Relaxed structures from a DFT study of these cases, among others:
- tricarbonyl(trimethylenemethane)ruthenium adsorbed on a full inhibitor layer of butanal (bound by butanal → C4H7O* + ½ H2; 4.0 per nm²) on bare W(110)
- the reaction Ru(tmm)(CO)3 → Ru(tmm)(CO)2* + CO* (Ru(tmm)(CO)3 = tricarbonyl(trimethylenemethane)ruthenium) at a full inhibitor layer of butanal (bound by butanal → C4H7O* + ½ H2; 4.0 per nm²) on bare W(110)
- the reaction Ru(tmm)(CO)3 → C7H5O3Ru* + H* (by C-H scission; Ru(tmm)(CO)3 = tricarbonyl(trimethylenemethane)ruthenium) at a full inhibitor layer of butanal (bound by butanal → C4H7O* + ½ H2; 4.0 per nm²) on bare W(110)
- the reaction [C4H7O]* + Ru(tmm)(CO)3 → [C4H7O]Ru(tmm)(CO)2* + CO (Ru(tmm)(CO)3 = tricarbonyl(trimethylenemethane)ruthenium) at a full inhibitor layer of butanal (bound by butanal → C4H7O* + ½ H2; 4.0 per nm²) on bare W(110)
- tricarbonyl(trimethylenemethane)ruthenium adsorbed on a full inhibitor layer of butanal (bound by butanal → C4H7O* + ½ H2; 4.0 per nm²), less one molecule per cell, on bare W(110)
- the reaction [C4H7O]* + Ru(tmm)(CO)3 → [C4H7O]Ru(tmm)(CO)2* + CO (Ru(tmm)(CO)3 = tricarbonyl(trimethylenemethane)ruthenium) at a full inhibitor layer of butanal (bound by butanal → C4H7O* + ½ H2; 4.0 per nm²), less one molecule per cell, on bare W(110)
- the reaction Ru(tmm)(CO)3 → Ru(tmm)(CO)2* + CO* (Ru(tmm)(CO)3 = tricarbonyl(trimethylenemethane)ruthenium) at a full inhibitor layer of butanal (bound by butanal → C4H7O* + ½ H2; 4.0 per nm²), less one molecule per cell, on bare W(110)
- the reaction Ru(tmm)(CO)3 → Ru(tmm)(CO)3* (between the inhibitors; Ru(tmm)(CO)3 = tricarbonyl(trimethylenemethane)ruthenium) at a full inhibitor layer of butanal (bound by butanal → C4H7O* + ½ H2; 4.0 per nm²), less one molecule per cell, on bare W(110)

They can include metastable forms and reference structures, such as a clean host or a free molecule. Learned potentials proposed many of the starting structures, and made any amorphous part.

A slab (C31H48O9RuW84), relaxed in r2SCAN+rVV10 with the first 42 atoms held:
173
Lattice="12.9382 0 0 -5.9863 11.47 0 0 0 30" pbc="T T F"
W 3.862 0.273 6
W 11.586 0.819 6
W 6.373 1.365 6
W 1.159 1.912 6
W 8.883 2.458 6
W 3.669 3.004 6
W -1.545 3.55 6
W 6.179 4.096 6
W 0.965 4.643 6
W 8.69 5.189 6
W 3.476 5.735 6
W -1.738 6.281 6
W 5.986 6.827 6
W 0.772 7.374 6
W 8.497 7.92 6
W 3.283 8.466 6
W -1.931 9.012 6
W 5.793 9.558 6
W 0.579 10.104 6
W -4.635 10.651 6
W 3.09 11.197 6
W 0 0 8.235
W 7.724 0.546 8.235
W 2.51 1.092 8.235
W 10.235 1.639 8.235
W 5.021 2.185 8.235
W -0.193 2.731 8.235
W 7.531 3.277 8.235
W 2.317 3.823 8.235
W 10.042 4.37 8.235
W 4.828 4.916 8.235
W -0.386 5.462 8.235
W 7.338 6.008 8.235
W 2.124 6.554 8.235
W -3.09 7.101 8.235
W 4.635 7.647 8.235
W -0.579 8.193 8.235
W 7.145 8.739 8.235
W 1.931 9.285 8.235
W -3.283 9.832 8.235
W 4.441 10.378 8.235
W -0.772 10.924 8.235
W 6.368 1.363 10.413
W -1.559 3.566 10.445
W 8.705 5.187 10.441
W -1.935 9.005 10.415
W 3.858 0.264 10.484
W 11.575 0.82 10.473
W 1.174 1.896 10.476
W 8.864 2.438 10.464
W 3.662 3.006 10.51
W 6.184 4.091 10.487
W 0.971 4.656 10.465
W 3.491 5.72 10.49
W -1.726 6.311 10.485
W 5.98 6.823 10.517
W 0.774 7.38 10.451
W 8.495 7.918 10.488
W 3.281 8.472 10.467
W 5.801 9.547 10.483
W 0.573 10.117 10.47
W -4.65 10.646 10.506
W 3.089 11.206 10.452
W 10.263 1.676 12.613
W 4.987 2.167 12.64
W 7.537 3.278 12.574
W 2.278 3.822 12.643
W 9.994 4.31 12.615
W -0.389 5.495 12.597
W -3.033 7.102 12.615
W 4.589 7.649 12.644
W 1.935 9.285 12.555
W -0.772 10.923 12.552
W -0.205 2.753 12.671
W 7.31 5.973 12.656
W -3.307 9.775 12.651
W 4.433 10.419 12.747
W 6.917 11.461 12.656
W 7.716 0.551 12.767
W 2.516 1.054 12.815
W 4.807 4.894 12.848
W 2.098 6.594 12.753
W -0.573 8.246 12.771
W 7.123 8.73 12.827
O -2.108 5.624 14.071
O 1.194 0.445 14.386
C 9.45 0.412 14.445
O 3.487 4.25 14.393
O 5.806 8.071 14.374
C 0.406 3.337 14.484
C 1.133 8.066 14.45
C 4.443 3.277 14.642
C 6.759 7.097 14.635
C -3.846 10.929 14.63
O 8.092 0.591 14.698
H 10.028 1.365 14.691
C 4.029 1.871 14.661
C 6.328 5.7 14.656
O -0.231 8.228 14.705
H 1.68 9.024 14.692
C -4.287 9.535 14.663
H 2.955 1.852 14.936
H 5.231 5.716 14.864
C 1.84 6.862 14.929
H 7.555 9.55 14.865
C 4.156 10.671 14.923
H -1.089 11.426 15.239
H 1.13 6.122 15.316
H 3.414 9.95 15.275
H 5.128 3.575 15.429
H 7.11 3.799 15.378
C -1.83 5.643 15.422
H 7.442 7.395 15.424
H -3.552 7.639 15.418
H -3.142 11.218 15.405
H 5.944 1.326 15.454
H 3.665 7.832 15.547
C 4.905 1.007 15.575
O 0.727 3.583 15.585
H 8.151 5.167 15.638
H -2.462 8.977 15.631
H 11.891 0.182 15.703
C 7.101 4.859 15.673
H -1.337 6.562 15.724
C -3.52 8.702 15.689
H 10.382 3.726 15.851
C 2.949 7.103 15.939
H 5.827 9.927 16.026
C 5.225 10.84 15.984
H 3.497 6.169 16.081
C -2.085 4.627 16.239
C 4.525 1.081 17.053
C 6.562 5.018 17.094
C -4.033 8.896 17.115
H 3.532 0.662 17.235
H 5.506 4.75 17.159
H 1.898 8.552 17.175
H 7.86 8.59 17.213
C 2.401 7.585 17.281
H 10.048 0.575 17.374
H -0.268 1.332 17.406
H 4.513 2.116 17.4
H 6.652 6.057 17.425
H -3.978 9.947 17.412
C 4.603 11.093 17.357
H 1.553 1.263 17.612
H 3.883 10.307 17.599
H 5.238 0.522 17.662
O 3.06 4.369 17.722
C -1.703 4.675 17.679
H 1.669 6.877 17.679
H -0.977 3.815 17.817
H 7.114 4.393 17.798
H -3.443 8.314 17.827
H -1.179 5.608 17.894
H 3.195 7.696 18.023
C 0.588 1.48 18.051
H 5.355 11.112 18.147
C 2.042 4.124 18.203
H 9.547 3.533 18.418
H 9.328 5.283 18.477
C 10.053 4.479 18.621
Ru 0.526 3.457 19.092
C 0.435 1.431 19.466
H 11.223 1.712 19.45
H 10.374 4.476 19.662
H 2.575 1.736 19.781
C -0.802 1.883 20.009
C 1.587 1.948 20.175
C 0.405 4.795 20.424
H -0.905 1.954 21.084
H 1.529 2.05 21.252
O 0.375 5.563 21.28

A slab (C27H41O8RuW84), relaxed in r2SCAN+rVV10 with the first 42 atoms held:
161
Lattice="12.9382 0 0 -5.9863 11.47 0 0 0 27.5" pbc="T T F"
W 3.862 0.273 6
W 11.586 0.819 6
W 6.373 1.365 6
W 1.159 1.912 6
W 8.883 2.458 6
W 3.669 3.004 6
W -1.545 3.55 6
W 6.179 4.096 6
W 0.965 4.643 6
W 8.69 5.189 6
W 3.476 5.735 6
W -1.738 6.281 6
W 5.986 6.827 6
W 0.772 7.374 6
W 8.497 7.92 6
W 3.283 8.466 6
W -1.931 9.012 6
W 5.793 9.558 6
W 0.579 10.104 6
W -4.635 10.651 6
W 3.09 11.197 6
W 0 0 8.235
W 7.724 0.546 8.235
W 2.51 1.092 8.235
W 10.235 1.639 8.235
W 5.021 2.185 8.235
W -0.193 2.731 8.235
W 7.531 3.277 8.235
W 2.317 3.823 8.235
W 10.042 4.37 8.235
W 4.828 4.916 8.235
W -0.386 5.462 8.235
W 7.338 6.008 8.235
W 2.124 6.554 8.235
W -3.09 7.101 8.235
W 4.635 7.647 8.235
W -0.579 8.193 8.235
W 7.145 8.739 8.235
W 1.931 9.285 8.235
W -3.283 9.832 8.235
W 4.441 10.378 8.235
W -0.772 10.924 8.235
W 6.376 1.352 10.409
W 8.695 5.176 10.409
W -1.954 9.016 10.448
W 3.859 0.261 10.486
W 11.605 0.822 10.484
W 1.171 1.908 10.47
W 8.88 2.463 10.476
W 3.661 3.017 10.494
W -1.542 3.555 10.453
W 6.183 4.084 10.488
W 0.959 4.651 10.476
W 3.485 5.724 10.491
W -1.751 6.291 10.48
W 5.966 6.814 10.494
W 0.759 7.381 10.455
W 8.497 7.911 10.484
W 3.273 8.463 10.475
W 5.799 9.541 10.477
W 0.566 10.109 10.48
W -4.647 10.651 10.497
W 3.083 11.203 10.45
W 10.255 1.64 12.559
W 5.033 2.16 12.619
W 7.545 3.255 12.582
W -0.385 5.452 12.566
W 7.324 5.958 12.612
W -3.094 7.106 12.581
W 1.927 9.275 12.571
W -0.773 10.911 12.584
W 2.52 1.091 12.677
W 2.294 3.84 12.654
W 4.596 7.64 12.671
W 7.082 8.735 12.701
W -3.313 9.82 12.69
W 4.407 10.396 12.711
W 6.945 11.467 12.652
W 7.71 0.528 12.775
W -0.178 2.72 12.793
W 10.026 4.363 12.762
W 4.818 4.901 12.812
W 2.11 6.59 12.773
W -0.622 8.176 12.789
C 9.554 0.416 14.438
O 3.535 4.148 14.383
O 5.977 8.057 14.362
C -1.157 4.261 14.451
C 1.157 8.088 14.465
H 10.056 1.426 14.62
C 3.944 1.722 14.558
C 6.894 7.04 14.622
O 8.197 0.502 14.702
H 2.81 1.651 14.679
C 4.395 3.095 14.659
O 10.419 4.402 14.695
H -0.614 5.236 14.667
C 6.398 5.665 14.655
O -0.204 8.229 14.721
H 1.701 9.061 14.682
H 5.309 5.691 14.891
C 4.369 10.749 14.906
H 12.279 0.273 15.01
C -0.45 3.078 14.967
C 1.884 6.903 14.957
O -3.403 9.748 14.989
H -1.365 11.213 15.135
H 7.122 3.68 15.158
H 7.652 7.331 15.348
H -1.176 2.389 15.402
H 1.175 6.185 15.378
H 3.763 10.021 15.449
C 4.658 0.777 15.518
H 5.719 1.046 15.55
H 5.098 3.337 15.451
H 1.431 3.992 15.503
C 7.188 4.712 15.548
H 8.247 4.97 15.474
H 3.751 7.841 15.501
H 6.257 10.092 15.642
C 5.687 11.023 15.607
C 0.69 3.317 15.941
C 3.024 7.142 15.93
H -2.299 6.732 16.043
H 1.212 2.366 16.104
H 3.558 6.197 16.074
C -3.475 9.412 16.094
H 3 0.576 16.905
C 4.063 0.829 16.921
C 11.519 0.113 17.021
H 10.93 1.033 17.026
C 6.75 4.728 17.012
C -2.793 6.653 17.007
H -0.798 8.408 17.008
H 5.688 4.491 17.123
H -0.285 4.846 17.142
H 9.444 5.836 17.115
H 2.032 8.633 17.162
H 4.154 1.835 17.339
C 0.21 3.88 17.279
C 2.538 7.67 17.28
H 6.904 5.715 17.449
H 12.492 0.33 17.473
H 4.568 0.132 17.593
H 7.321 4.002 17.595
H 1.824 6.977 17.733
H 5.019 10.857 17.656
H -0.511 3.207 17.752
Ru -3.532 8.622 17.811
O 6.375 8.205 17.931
C 7.511 8.339 17.874
H 1.043 4.025 17.971
H 3.37 7.809 17.974
C -1.307 8.294 17.959
C -2.116 7.137 18.169
H -0.862 8.782 18.819
C -3.592 10.171 18.941
C -2.899 7.138 19.367
H 9.324 6.339 19.521
O -3.603 11.081 19.633
H -2.486 7.589 20.261

A slab (C27H41O8RuW84), relaxed in r2SCAN+rVV10 with the first 42 atoms held:
161
Lattice="12.9382 0 0 -5.9863 11.47 0 0 0 27.5" pbc="T T F"
W 3.862 0.273 6
W 11.586 0.819 6
W 6.373 1.365 6
W 1.159 1.912 6
W 8.883 2.458 6
W 3.669 3.004 6
W -1.545 3.55 6
W 6.179 4.096 6
W 0.965 4.643 6
W 8.69 5.189 6
W 3.476 5.735 6
W -1.738 6.281 6
W 5.986 6.827 6
W 0.772 7.374 6
W 8.497 7.92 6
W 3.283 8.466 6
W -1.931 9.012 6
W 5.793 9.558 6
W 0.579 10.104 6
W -4.635 10.651 6
W 3.09 11.197 6
W 0 0 8.235
W 7.724 0.546 8.235
W 2.51 1.092 8.235
W 10.235 1.639 8.235
W 5.021 2.185 8.235
W -0.193 2.731 8.235
W 7.531 3.277 8.235
W 2.317 3.823 8.235
W 10.042 4.37 8.235
W 4.828 4.916 8.235
W -0.386 5.462 8.235
W 7.338 6.008 8.235
W 2.124 6.554 8.235
W -3.09 7.101 8.235
W 4.635 7.647 8.235
W -0.579 8.193 8.235
W 7.145 8.739 8.235
W 1.931 9.285 8.235
W -3.283 9.832 8.235
W 4.441 10.378 8.235
W -0.772 10.924 8.235
W 6.376 1.352 10.41
W 8.694 5.177 10.41
W -1.954 9.016 10.448
W 3.858 0.261 10.486
W 11.605 0.822 10.484
W 1.171 1.908 10.471
W 8.88 2.463 10.477
W 3.66 3.017 10.494
W -1.542 3.555 10.454
W 6.183 4.084 10.488
W 0.959 4.651 10.476
W 3.484 5.724 10.491
W -1.751 6.291 10.481
W 5.966 6.814 10.493
W 0.759 7.381 10.456
W 8.497 7.912 10.484
W 3.273 8.463 10.475
W 5.798 9.541 10.476
W 0.565 10.109 10.481
W -4.646 10.651 10.496
W 3.083 11.203 10.45
W 10.256 1.639 12.559
W 5.035 2.159 12.62
W 7.545 3.255 12.584
W -0.384 5.453 12.566
W 7.324 5.957 12.61
W -3.094 7.105 12.582
W 1.927 9.275 12.571
W -0.774 10.912 12.586
W 2.52 1.09 12.677
W 2.296 3.841 12.656
W 4.597 7.639 12.672
W 7.081 8.737 12.698
W -3.314 9.819 12.69
W 4.405 10.396 12.71
W 6.945 11.467 12.653
W 7.712 0.527 12.776
W -0.176 2.72 12.792
W 10.026 4.363 12.763
W 4.818 4.904 12.807
W 2.109 6.59 12.775
W -0.623 8.177 12.79
C 9.557 0.415 14.438
O 3.544 4.136 14.381
C -1.155 4.261 14.45
O 5.983 8.051 14.362
C 1.157 8.089 14.465
H 10.059 1.426 14.619
C 3.94 1.71 14.559
C 6.897 7.031 14.622
O 8.201 0.5 14.703
H 2.805 1.641 14.676
C 4.396 3.079 14.664
O 10.422 4.401 14.696
H -0.612 5.238 14.664
C 6.399 5.659 14.655
O -0.205 8.23 14.722
H 1.701 9.062 14.682
H 5.31 5.683 14.889
C 4.374 10.749 14.906
H 12.284 0.273 14.995
C -0.445 3.08 14.967
C 1.884 6.905 14.958
O -3.412 9.738 14.987
H 7.124 3.671 15.149
H -1.374 11.196 15.125
H 7.658 7.32 15.346
H -1.168 2.389 15.402
H 1.174 6.188 15.381
C 4.651 0.758 15.515
H 5.1 3.318 15.455
H 1.435 4 15.5
C 7.189 4.701 15.544
H 8.248 4.96 15.473
H 3.752 7.842 15.501
H 3.771 10.021 15.452
H 5.712 1.025 15.552
H 6.267 10.09 15.625
C 5.697 11.021 15.596
C 0.696 3.324 15.94
C 3.024 7.145 15.931
H 1.22 2.375 16.105
H 3.557 6.2 16.079
H -2.302 6.722 16.068
C -3.496 9.4 16.091
H 2.983 0.564 16.892
C 4.049 0.803 16.916
C 11.542 0.111 17.012
H 10.956 1.033 17.02
C 6.75 4.71 17.007
C -2.803 6.647 17.029
H -0.821 8.416 17.031
H 5.685 4.483 17.116
H -0.284 4.852 17.137
H 9.439 5.825 17.138
H 2.031 8.64 17.158
H 4.151 1.804 17.344
C 0.215 3.888 17.276
C 2.537 7.677 17.279
H 12.519 0.327 17.455
H 6.914 5.691 17.454
H 4.542 0.093 17.583
H 7.312 3.972 17.585
H 1.823 6.986 17.735
H 5.046 10.856 17.651
H -0.501 3.214 17.753
Ru -3.564 8.618 17.81
O 6.345 8.182 17.899
C 7.481 8.322 17.857
H 1.05 4.04 17.966
H 3.368 7.82 17.974
C -1.338 8.307 17.978
C -2.139 7.145 18.192
H -0.904 8.805 18.837
C -3.646 10.174 18.928
C -2.932 7.152 19.384
H 9.296 6.35 19.539
O -3.671 11.093 19.607
H -2.529 7.614 20.277

A slab (C27H41O8RuW84), relaxed in r2SCAN+rVV10 with the first 42 atoms held:
161
Lattice="12.9382 0 0 -5.9863 11.47 0 0 0 27.5" pbc="T T F"
W 3.862 0.273 6
W 11.586 0.819 6
W 6.373 1.365 6
W 1.159 1.912 6
W 8.883 2.458 6
W 3.669 3.004 6
W -1.545 3.55 6
W 6.179 4.096 6
W 0.965 4.643 6
W 8.69 5.189 6
W 3.476 5.735 6
W -1.738 6.281 6
W 5.986 6.827 6
W 0.772 7.374 6
W 8.497 7.92 6
W 3.283 8.466 6
W -1.931 9.012 6
W 5.793 9.558 6
W 0.579 10.104 6
W -4.635 10.651 6
W 3.09 11.197 6
W 0 0 8.235
W 7.724 0.546 8.235
W 2.51 1.092 8.235
W 10.235 1.639 8.235
W 5.021 2.185 8.235
W -0.193 2.731 8.235
W 7.531 3.277 8.235
W 2.317 3.823 8.235
W 10.042 4.37 8.235
W 4.828 4.916 8.235
W -0.386 5.462 8.235
W 7.338 6.008 8.235
W 2.124 6.554 8.235
W -3.09 7.101 8.235
W 4.635 7.647 8.235
W -0.579 8.193 8.235
W 7.145 8.739 8.235
W 1.931 9.285 8.235
W -3.283 9.832 8.235
W 4.441 10.378 8.235
W -0.772 10.924 8.235
W 6.363 1.349 10.418
W 1.17 1.89 10.444
W 8.699 5.203 10.412
W 3.297 8.492 10.443
W 3.856 0.261 10.482
W 11.575 0.837 10.493
W 8.882 2.443 10.48
W 3.669 3.005 10.484
W -1.552 3.572 10.467
W 6.18 4.087 10.471
W 0.941 4.64 10.492
W 3.491 5.729 10.474
W -1.746 6.28 10.472
W 5.976 6.82 10.495
W 0.796 7.37 10.453
W 8.499 7.922 10.508
W -1.936 9.025 10.466
W 5.797 9.551 10.48
W 0.586 10.129 10.481
W -4.642 10.641 10.486
W 3.085 11.198 10.491
W 7.489 3.241 12.533
W 10.242 1.674 12.649
W 2.312 3.731 12.598
W 10.01 4.433 12.599
W 7.334 5.972 12.63
W 2.137 6.627 12.6
W 4.553 7.622 12.613
W -0.644 8.165 12.568
W 6.95 11.467 12.602
W 2.531 1.079 12.717
W 5.017 2.139 12.675
W -0.389 5.425 12.723
W -3.079 7.092 12.673
W 1.899 9.272 12.684
W -3.362 9.781 12.739
W -0.745 10.898 12.689
W 7.726 0.608 12.817
W -0.105 2.772 12.761
W 4.835 4.863 12.823
W 7.057 8.703 12.798
W 4.447 10.464 12.796
C 0.203 9.55 14.118
O 10.393 3.306 14.264
O 3.397 4.293 14.336
O 0.915 6.214 14.253
O 5.734 7.967 14.355
H 0.258 0.135 14.55
C 1.402 0.254 14.519
C 9.438 0.354 14.532
C -1.211 3.797 14.468
C 4.433 3.401 14.613
C 6.322 5.622 14.613
C 6.707 7.015 14.617
C -4.7 9.318 14.641
O 1.408 9.389 14.644
O 8.06 0.55 14.722
C 4.181 1.963 14.732
H 7.141 9.541 14.708
H 5.23 5.62 14.837
H 9.979 1.258 14.866
H 3.132 1.801 14.996
C -0.281 2.781 14.975
H -1.229 4.744 15.023
Ru -1.586 9.057 14.961
C 4.129 10.591 14.989
C -4.021 10.493 15.061
H 1.52 1.11 15.175
H -4.387 8.461 15.214
H 3.394 9.829 15.241
H -0.817 1.893 15.32
H 7.099 3.704 15.284
H 5.073 3.783 15.399
H 8.217 5.035 15.406
H 7.367 7.307 15.426
C -2.251 7.412 15.535
H 5.169 0.266 15.64
H 6.145 1.682 15.56
C 7.168 4.767 15.561
C 0.987 6.421 15.595
H 2.947 7.14 15.62
H 1.237 4.148 15.667
C 5.125 1.348 15.768
H 6.136 10.912 15.836
C 0.708 3.265 16.019
H 0.077 6.162 16.128
O -2.524 6.41 16.068
C -3.035 10.349 16.084
H 1.494 2.521 16.188
C 2.07 6.883 16.216
C 5.105 10.754 16.161
H -2.595 11.267 16.446
H 5.319 8.64 16.584
C -0.636 9.258 16.572
H 10.823 0.187 16.726
H -3.353 9.702 16.899
C 6.816 4.959 17.035
C 5.072 9.563 17.112
C 4.754 1.716 17.205
H 5.76 4.76 17.229
H -0.762 4.286 17.265
H 3.72 1.453 17.446
H 4.856 2.788 17.383
C 0.034 3.542 17.363
H 7.016 5.986 17.35
H 4.074 9.444 17.541
O -0.086 9.402 17.569
H 7.41 4.295 17.666
C 2.148 7.043 17.695
H -0.419 2.633 17.766
H 5.404 1.199 17.914
H 4.266 6.612 17.856
H 2.258 8.105 17.944
H 5.779 9.693 17.934
H 0.755 3.915 18.094
H 3.231 5.198 18.074
H 1.208 6.719 18.151
C 3.324 6.266 18.288
H 3.382 6.398 19.37

A slab (C27H41O8RuW84), relaxed in r2SCAN+rVV10 with the first 42 atoms held:
161
Lattice="12.9382 0 0 -5.9863 11.47 0 0 0 27.5" pbc="T T F"
W 3.862 0.273 6
W 11.586 0.819 6
W 6.373 1.365 6
W 1.159 1.912 6
W 8.883 2.458 6
W 3.669 3.004 6
W -1.545 3.55 6
W 6.179 4.096 6
W 0.965 4.643 6
W 8.69 5.189 6
W 3.476 5.735 6
W -1.738 6.281 6
W 5.986 6.827 6
W 0.772 7.374 6
W 8.497 7.92 6
W 3.283 8.466 6
W -1.931 9.012 6
W 5.793 9.558 6
W 0.579 10.104 6
W -4.635 10.651 6
W 3.09 11.197 6
W 0 0 8.235
W 7.724 0.546 8.235
W 2.51 1.092 8.235
W 10.235 1.639 8.235
W 5.021 2.185 8.235
W -0.193 2.731 8.235
W 7.531 3.277 8.235
W 2.317 3.823 8.235
W 10.042 4.37 8.235
W 4.828 4.916 8.235
W -0.386 5.462 8.235
W 7.338 6.008 8.235
W 2.124 6.554 8.235
W -3.09 7.101 8.235
W 4.635 7.647 8.235
W -0.579 8.193 8.235
W 7.145 8.739 8.235
W 1.931 9.285 8.235
W -3.283 9.832 8.235
W 4.441 10.378 8.235
W -0.772 10.924 8.235
W 6.376 1.353 10.408
W 8.703 5.176 10.42
W 3.083 11.197 10.449
W 3.862 0.269 10.483
W 11.599 0.825 10.476
W 1.178 1.914 10.466
W 8.88 2.455 10.477
W 3.666 3.02 10.496
W -1.542 3.554 10.455
W 6.188 4.089 10.494
W 0.958 4.652 10.487
W 3.48 5.726 10.501
W -1.737 6.287 10.488
W 5.967 6.811 10.49
W 0.757 7.38 10.473
W 8.489 7.913 10.473
W 3.272 8.466 10.479
W -1.949 9.002 10.465
W 5.794 9.541 10.467
W 0.566 10.103 10.489
W -4.657 10.668 10.455
W 10.248 1.611 12.563
W 5.02 2.162 12.644
W 7.538 3.219 12.565
W 2.297 3.834 12.646
W -0.381 5.432 12.61
W 7.317 5.976 12.648
W -3.104 7.086 12.614
W 1.928 9.266 12.581
W -3.345 9.831 12.626
W -0.734 10.946 12.576
W -5.975 11.458 12.619
W 2.546 1.076 12.699
W 4.612 7.64 12.652
W 7.071 8.775 12.68
W 4.417 10.399 12.726
W 7.704 0.52 12.789
W -0.171 2.697 12.769
W 10.061 4.322 12.761
W 4.828 4.888 12.82
W 2.102 6.611 12.785
W -0.645 8.135 12.902
H 8.962 5.774 13.658
C -2.502 8.442 14.175
H -2.318 9.622 14.191
O 5.982 8.108 14.345
O 3.491 4.22 14.384
C 9.529 0.399 14.452
C -1.119 4.114 14.496
C 3.959 1.806 14.589
C 6.887 7.09 14.612
C 1.38 8.101 14.563
O 8.162 0.491 14.706
H 10.032 1.387 14.68
H 2.828 1.732 14.695
C 4.386 3.197 14.652
O 10.461 4.198 14.715
H -0.58 5.085 14.741
C 6.419 5.71 14.691
H 1.913 9.075 14.752
H 5.326 5.706 14.882
O 0.017 8.229 14.852
C 4.302 10.697 14.916
C -0.411 2.917 14.959
C 2.093 6.921 15.029
H 4.074 7.681 15.196
H 12.201 0.17 15.278
H -1.142 2.204 15.341
H 7.678 7.402 15.295
H -1.348 11.358 15.324
H 5.079 3.459 15.448
H 7.133 3.769 15.354
H 1.417 6.175 15.447
H 3.637 9.977 15.396
C 4.653 0.941 15.636
H 8.248 5.078 15.618
H -2.182 6.09 15.615
C -2.703 8.191 15.586
H 5.713 1.216 15.671
H 1.337 3.941 15.697
C 7.186 4.823 15.668
C 3.379 7.11 15.812
H 6.088 9.983 15.83
C 5.536 10.923 15.77
H 1.363 2.209 15.927
C 0.708 3.085 15.966
H 3.827 6.124 15.955
H -2.964 10.279 16.044
C -2.437 6.94 16.231
C -2.881 9.289 16.473
Ru -0.841 8.318 16.912
H 2.959 0.827 16.999
C 4.016 1.104 17.015
H 10.652 0.905 17.142
C 6.694 4.971 17.107
H -3.036 6.69 17.104
H 2.754 8.753 17.112
H 5.641 4.692 17.205
C 3.33 7.827 17.166
C 0.302 9.854 17.238
C 5.186 11.414 17.174
H 4.073 2.147 17.339
C 0.16 3.229 17.384
H -0.562 4.045 17.445
H 6.784 6.009 17.438
H -3.454 9.146 17.383
C 0.327 6.926 17.529
H 4.347 8.101 17.459
O 0.97 10.745 17.483
H -0.356 2.316 17.684
H 4.522 10.701 17.67
H 12.065 0.061 17.793
H 4.515 0.492 17.768
H 7.273 4.344 17.787
H 2.918 7.21 17.961
H 0.954 3.426 18.107
O 0.831 6.105 18.147
C -1.521 8.381 18.627
O -1.942 8.412 19.691

A slab (C20H35O5W84), relaxed in r2SCAN+rVV10 with the first 42 atoms held:
144
Lattice="12.9382 0 0 -5.9863 11.47 0 0 0 25" pbc="T T F"
W 3.862 0.273 6
W 11.586 0.819 6
W 6.373 1.365 6
W 1.159 1.912 6
W 8.883 2.458 6
W 3.669 3.004 6
W -1.545 3.55 6
W 6.179 4.096 6
W 0.965 4.643 6
W 8.69 5.189 6
W 3.476 5.735 6
W -1.738 6.281 6
W 5.986 6.827 6
W 0.772 7.374 6
W 8.497 7.92 6
W 3.283 8.466 6
W -1.931 9.012 6
W 5.793 9.558 6
W 0.579 10.104 6
W -4.635 10.651 6
W 3.09 11.197 6
W 0 0 8.235
W 7.724 0.546 8.235
W 2.51 1.092 8.235
W 10.235 1.639 8.235
W 5.021 2.185 8.235
W -0.193 2.731 8.235
W 7.531 3.277 8.235
W 2.317 3.823 8.235
W 10.042 4.37 8.235
W 4.828 4.916 8.235
W -0.386 5.462 8.235
W 7.338 6.008 8.235
W 2.124 6.554 8.235
W -3.09 7.101 8.235
W 4.635 7.647 8.235
W -0.579 8.193 8.235
W 7.145 8.739 8.235
W 1.931 9.285 8.235
W -3.283 9.832 8.235
W 4.441 10.378 8.235
W -0.772 10.924 8.235
W 6.381 1.35 10.407
W 1.174 1.898 10.436
W 8.695 5.193 10.404
W -1.953 9.021 10.438
W 3.869 0.268 10.469
W 11.592 0.828 10.514
W 8.886 2.444 10.492
W 3.67 3.016 10.473
W -1.546 3.574 10.486
W 6.184 4.092 10.48
W 0.932 4.645 10.49
W 3.494 5.733 10.475
W -1.747 6.293 10.487
W 5.972 6.82 10.497
W 0.766 7.368 10.486
W 8.491 7.905 10.482
W 3.285 8.492 10.476
W 5.802 9.549 10.485
W 0.582 10.115 10.492
W -4.647 10.648 10.483
W 3.088 11.203 10.482
W 5.029 2.167 12.626
W 7.501 3.244 12.557
W 2.32 3.768 12.577
W 9.991 4.428 12.61
W 7.332 5.956 12.632
W 2.165 6.572 12.597
W -3.097 7.099 12.608
W 4.582 7.632 12.639
W -3.296 9.805 12.608
W -0.784 10.928 12.597
W 6.951 11.45 12.645
W 2.535 1.069 12.654
W 10.238 1.656 12.658
W -0.601 8.2 12.698
W 7.101 8.748 12.727
W 1.879 9.258 12.664
W 7.7 0.542 12.803
W -0.078 2.72 12.771
W 4.827 4.893 12.824
W -0.362 5.442 12.786
W 4.401 10.447 12.771
O 10.429 3.291 14.259
O 0.993 6.014 14.337
O 5.916 8.081 14.336
O 3.477 4.19 14.357
C 3.89 1.762 14.537
C -1.166 3.735 14.491
C 9.426 0.311 14.561
H 2.753 1.707 14.617
C 0.111 7.056 14.626
C 6.849 7.086 14.61
C 0.625 8.43 14.607
H 1.761 8.358 14.607
O 8.039 0.422 14.731
C 4.34 3.141 14.65
C 6.382 5.699 14.656
H 9.924 1.22 14.935
H 5.284 5.717 14.868
C -0.3 2.653 14.979
C 4.12 10.531 14.954
H -1.434 11.256 15.017
H -1.15 4.664 15.078
H 7.089 3.75 15.299
H 7.589 7.403 15.345
H -0.891 1.817 15.35
H -0.562 6.806 15.447
H 3.404 9.811 15.356
H 6.082 11.315 15.408
C 4.536 0.778 15.498
H 5.021 3.379 15.464
H 1.366 3.882 15.594
C 7.147 4.8 15.625
H 8.209 5.058 15.565
H 0.451 10.335 15.571
H 5.58 1.068 15.657
C 0.189 9.297 15.78
H -0.901 9.245 15.869
C 5.319 10.678 15.879
C 0.778 3.042 15.97
H 5.791 9.701 15.989
H 1.469 2.202 16.083
H 2.789 0.26 16.673
C 3.802 0.642 16.828
H 1.939 8.947 17.012
C 6.657 4.931 17.066
C 0.852 8.863 17.086
H 10.484 0.763 17.169
H 5.599 4.671 17.153
H 3.728 1.607 17.336
C 0.199 3.389 17.343
H -0.47 4.251 17.285
H 0.616 7.826 17.334
C 4.949 11.24 17.251
H 6.769 5.958 17.419
H -1.661 11.419 17.492
H -0.375 2.552 17.749
H 7.222 4.279 17.735
H 4.225 10.591 17.75
H 0.527 9.493 17.917
H 5.828 11.324 17.895
H 0.992 3.633 18.053
